Relaxed structures from a DFT study of the aqueous equilibrium [Zn(C2H4NO2)(H2O)4]⁺ + C2H4NO2⁻ ⇌ [Zn(C2H4NO2)2(H2O)2] + 2 H2O; ligand, in any protonation state: glycinate

They can include metastable forms and fragments. Learned potentials proposed many of the starting structures.

A dissolved species (4 C, 8 H, 2 N, 4 O and 1 Zn atoms, singlet), relaxed in B3LYP-D4 in a continuum of water:
19
pbc="F F F"
Zn -0.006 0.067 0.055
N 0.049 -1.814 0.855
C -0.791 -1.792 2.072
C -1.748 -0.593 2.12
O -1.539 0.371 1.294
O -2.65 -0.594 2.972
H -0.329 -2.473 0.169
H 0.996 -2.137 1.07
H -0.14 -1.707 2.955
H -1.376 -2.716 2.176
N -0.082 0.592 -1.919
C 0.801 1.766 -2.093
C 1.775 1.967 -0.922
O 1.554 1.303 0.157
O 2.7 2.781 -1.061
H 0.252 -0.196 -2.481
H -1.029 0.796 -2.248
H 1.379 1.702 -3.025
H 0.184 2.675 -2.145

A dissolved species (4 C, 10 H, 2 N, 5 O and 1 Zn atoms, singlet), relaxed in B3LYP-D4 in a continuum of water:
22
pbc="F F F"
Zn 0.029 -0.047 -0.317
N 1.362 1.019 0.89
C 1.546 2.372 0.335
C 1.182 2.452 -1.153
O 0.5 1.49 -1.644
O 1.541 3.462 -1.789
H 1.063 1.062 1.866
H 2.249 0.507 0.886
H 2.573 2.739 0.472
H 0.873 3.068 0.859
N -0.614 -1.623 0.954
C -2.016 -1.922 0.619
C -2.724 -0.736 -0.046
O -1.987 0.196 -0.525
O -3.966 -0.755 -0.12
H -0.54 -1.293 1.919
H -0.037 -2.463 0.893
H -2.042 -2.747 -0.11
H -2.598 -2.239 1.497
O 0.842 -1.395 -1.736
H 1.307 -2.175 -1.392
H 1.457 -0.972 -2.358

A dissolved species (4 C, 12 H, 2 N, 6 O and 1 Zn atoms, singlet), relaxed in B3LYP-D4 in a continuum of water:
25
pbc="F F F"
Zn -0.352 0.445 -0.137
N 1.632 0.379 0.676
C 2.557 0.15 -0.443
C 2.007 0.671 -1.778
O 0.751 0.889 -1.855
O 2.807 0.818 -2.724
H 1.752 -0.334 1.397
H 1.821 1.279 1.121
H 3.55 0.593 -0.271
H 2.699 -0.934 -0.571
N -0.623 -1.677 -0.3
C -0.958 -2.179 1.039
C -1.644 -1.118 1.912
O -1.532 0.103 1.554
O -2.241 -1.501 2.938
H 0.194 -2.162 -0.676
H -1.39 -1.851 -0.952
H -1.591 -3.079 1.011
H -0.026 -2.451 1.561
O -2.165 0.782 -1.386
O -0.494 2.607 0.375
H -2.912 1.117 -0.865
H -2.021 1.453 -2.072
H -0.51 3.18 -0.409
H -1.31 2.821 0.856

A dissolved species (4 C, 10 H, 2 N, 5 O and 1 Zn atoms, singlet), relaxed in B3LYP-D4 in a continuum of water:
22
pbc="F F F"
Zn 0.309 -0.398 0.167
N -0.696 0.373 1.872
C -0.169 1.725 2.116
C 1.243 1.912 1.548
O 1.912 2.888 1.934
O 1.641 1.065 0.673
H -1.713 0.391 1.775
H -0.493 -0.237 2.667
H -0.809 2.458 1.6
H -0.162 1.988 3.184
N -1.103 -0.213 -1.364
C -0.412 -0.271 -2.664
C 0.955 -0.963 -2.575
O 1.462 -1.116 -1.413
O 1.508 -1.304 -3.639
H -1.659 0.64 -1.283
H -1.76 -0.992 -1.272
H -0.22 0.756 -3.012
H -1.018 -0.773 -3.432
O 0.57 -2.295 1.072
H 0.784 -3.001 0.441
H -0.169 -2.633 1.605

A dissolved species (4 C, 12 H, 2 N, 6 O and 1 Zn atoms, singlet), relaxed in B3LYP-D4 in a continuum of water:
25
pbc="F F F"
Zn 0.108 -0.212 -0.31
N 0.477 1.629 -1.279
C -0.433 2.647 -0.731
C -1.72 2.039 -0.157
O -2.679 2.808 0.065
O -1.719 0.789 0.092
H 0.306 1.497 -2.277
H 1.45 1.929 -1.191
H -0.7 3.413 -1.474
H 0.067 3.161 0.105
N -0.346 -1.902 0.872
C -0.105 -1.572 2.285
C 0.936 -0.457 2.461
O 1.205 0.261 1.443
O 1.432 -0.297 3.596
H 0.263 -2.667 0.575
H -1.305 -2.227 0.736
H -1.04 -1.195 2.728
H 0.207 -2.448 2.873
O -0.808 -1.103 -2.145
O 1.938 -1.17 -1.161
H -0.613 -2.047 -2.26
H -1.777 -1.051 -2.111
H 2.729 -0.915 -0.659
H 2.129 -0.911 -2.077

A dissolved species (4 C, 10 H, 2 N, 5 O and 1 Zn atoms, singlet), relaxed in B3LYP-D4 in a continuum of water:
22
pbc="F F F"
Zn -0.115 0.384 -0.102
N 0.635 0.001 -2.039
C 0.153 -1.327 -2.454
C -1.14 -1.729 -1.734
O -1.801 -2.678 -2.193
O -1.445 -1.082 -0.672
H 0.285 0.721 -2.676
H 1.655 0.048 -2.084
H 0.907 -2.082 -2.182
H -0.006 -1.394 -3.54
N -0.834 0.584 1.875
C 0.118 -0.092 2.771
C 1.526 -0.181 2.169
O 1.637 0.001 0.906
O 2.475 -0.461 2.924
H -0.895 1.579 2.106
H -1.776 0.204 1.99
H -0.216 -1.129 2.932
H 0.18 0.391 3.757
O -0.62 2.395 -0.589
H -0.612 3.037 0.14
H -0.112 2.809 -1.306

A dissolved species (4 C, 14 H, 2 N, 7 O and 1 Zn atoms, singlet), relaxed in B3LYP-D4 in a continuum of water:
28
pbc="F F F"
Zn 0.137 0.347 0.735
N -1.726 -0.046 -0.223
C -1.959 0.98 -1.251
C -1.139 2.257 -1.022
O -0.176 2.204 -0.185
O -1.439 3.267 -1.69
H -2.435 0.015 0.51
H -1.805 -0.982 -0.622
H -3.021 1.255 -1.334
H -1.647 0.585 -2.23
N 1.555 -0.428 -0.658
C 1.088 -1.254 -1.785
C 0.558 -2.638 -1.393
O 0.081 -3.327 -2.327
O 0.652 -3.022 -0.188
H 2.026 0.396 -1.039
H 2.275 -0.938 -0.139
H 0.29 -0.717 -2.318
H 1.898 -1.425 -2.513
O 1.863 1.125 1.883
O -1.007 1.154 2.501
O 0.152 -1.479 1.865
H 2.571 1.518 1.347
H 1.6 1.826 2.501
H -0.698 0.844 3.368
H -0.968 2.123 2.552
H 0.872 -1.508 2.514
H 0.403 -2.129 1.143

A dissolved species with 12 outer waters (4 C, 36 H, 2 N, 18 O and 1 Zn atoms, singlet), relaxed in B3LYP-D4 in a continuum of water:
61
pbc="F F F"
Zn 0.253 0.088 0.496
N -0.855 1.821 1.021
C -1.843 1.513 2.065
C -1.473 0.26 2.863
O -0.679 -0.566 2.316
O -1.988 0.105 3.995
H -1.309 2.223 0.199
H -0.191 2.521 1.354
H -2.815 1.304 1.593
H -1.989 2.35 2.763
N 0.901 -1.857 0.009
C -0.222 -2.668 -0.475
C -1.301 -1.82 -1.146
O -1.329 -0.578 -0.847
O -2.111 -2.38 -1.914
H 1.632 -1.795 -0.701
H 1.317 -2.285 0.839
H -0.707 -3.157 0.385
H 0.094 -3.46 -1.168
O 1.209 1.2 -1.154
O 2.086 0.579 1.577
H 0.506 1.443 -1.806
H 1.574 2.03 -0.768
H 2.841 0.083 1.162
H 2.088 0.319 2.532
O -2.945 3.039 -1.945
H -3.329 2.26 -1.467
H -2.632 3.636 -1.249
O 0.027 -0.437 5.779
H -0.746 -0.293 5.18
H -0.057 0.245 6.463
O 0.988 -2.63 3.079
H 0.275 -1.983 2.88
H 1.674 -2.06 3.471
O -4.126 -0.942 -3.059
H -3.364 -1.455 -2.682
H -3.766 -0.502 -3.844
O 2.39 3.082 0.465
H 2.326 2.303 1.064
H 1.805 3.751 0.853
O -0.388 -0.436 -4.812
H -0.619 0.283 -4.175
H 0.018 0.016 -5.567
O -3.826 0.704 -0.822
H -4.128 0.226 -1.627
H -2.952 0.285 -0.666
O 4.029 -0.841 0.332
H 3.771 -0.781 -0.624
H 4.919 -0.46 0.38
O -0.952 1.309 -2.776
H -1.604 2.03 -2.613
H -1.229 0.597 -2.153
O 1.39 -2.14 -3.569
H 0.761 -1.537 -4.037
H 1.761 -2.703 -4.265
O 3.128 -0.458 -2.214
H 2.592 -1.118 -2.715
H 2.46 0.195 -1.902
O 2.222 -0.255 4.17
H 1.451 -0.247 4.794
H 2.985 0.045 4.685

A dissolved species with 12 outer waters (4 C, 34 H, 2 N, 17 O and 1 Zn atoms, singlet), relaxed in B3LYP-D4 in a continuum of water:
58
pbc="F F F"
Zn -0.838 0.023 -0.78
N -2.055 1.148 0.54
C -1.254 2.205 1.173
C 0.247 1.97 1.027
O 1.026 2.709 1.677
O 0.637 1.07 0.22
H -2.875 1.543 0.078
H -2.404 0.495 1.243
H -1.459 3.168 0.681
H -1.491 2.327 2.24
N -1.295 0.547 -2.735
C -0.668 -0.408 -3.664
C 0.532 -1.123 -3.043
O 0.729 -0.965 -1.795
O 1.237 -1.851 -3.777
H -0.895 1.488 -2.874
H -2.297 0.617 -2.916
H -0.342 0.074 -4.598
H -1.395 -1.188 -3.932
O -1.64 -1.815 -0.277
H -0.981 -2.561 -0.298
H -2.075 -1.857 0.621
O 1.469 -2.177 1.732
H 0.975 -2.814 1.172
H 2.085 -1.755 1.091
O 2.386 2.054 -1.721
H 2.829 2.698 -1.125
H 1.835 1.542 -1.091
O 0.432 3.382 4.244
H -0.442 3.797 4.293
H 0.585 3.217 3.28
O -0.444 -0.594 2.936
H -0.108 -0.162 3.754
H 0.303 -1.106 2.542
O 0.171 -3.798 -0.181
H 0.822 -3.897 -0.926
H -0.172 -4.687 -0.004
O 0.442 0.787 5.166
H -0.146 0.715 5.933
H 0.401 1.739 4.896
O 2.013 -3.939 -2.177
H 1.808 -3.193 -2.797
H 1.963 -4.741 -2.72
O 0.225 3.1 -3.059
H -0.15 3.788 -2.49
H 1.035 2.792 -2.58
O 3.321 3.598 0.425
H 3.217 4.56 0.379
H 2.529 3.28 0.923
O -2.638 -1.914 2.204
H -3.437 -1.39 2.364
H -1.892 -1.399 2.615
O 3.03 -1.189 -0.365
H 3.542 -1.945 -0.689
H 2.244 -1.143 -0.964
O -3.562 -2.072 -2.298
H -4.214 -2.722 -2
H -2.902 -2.029 -1.571
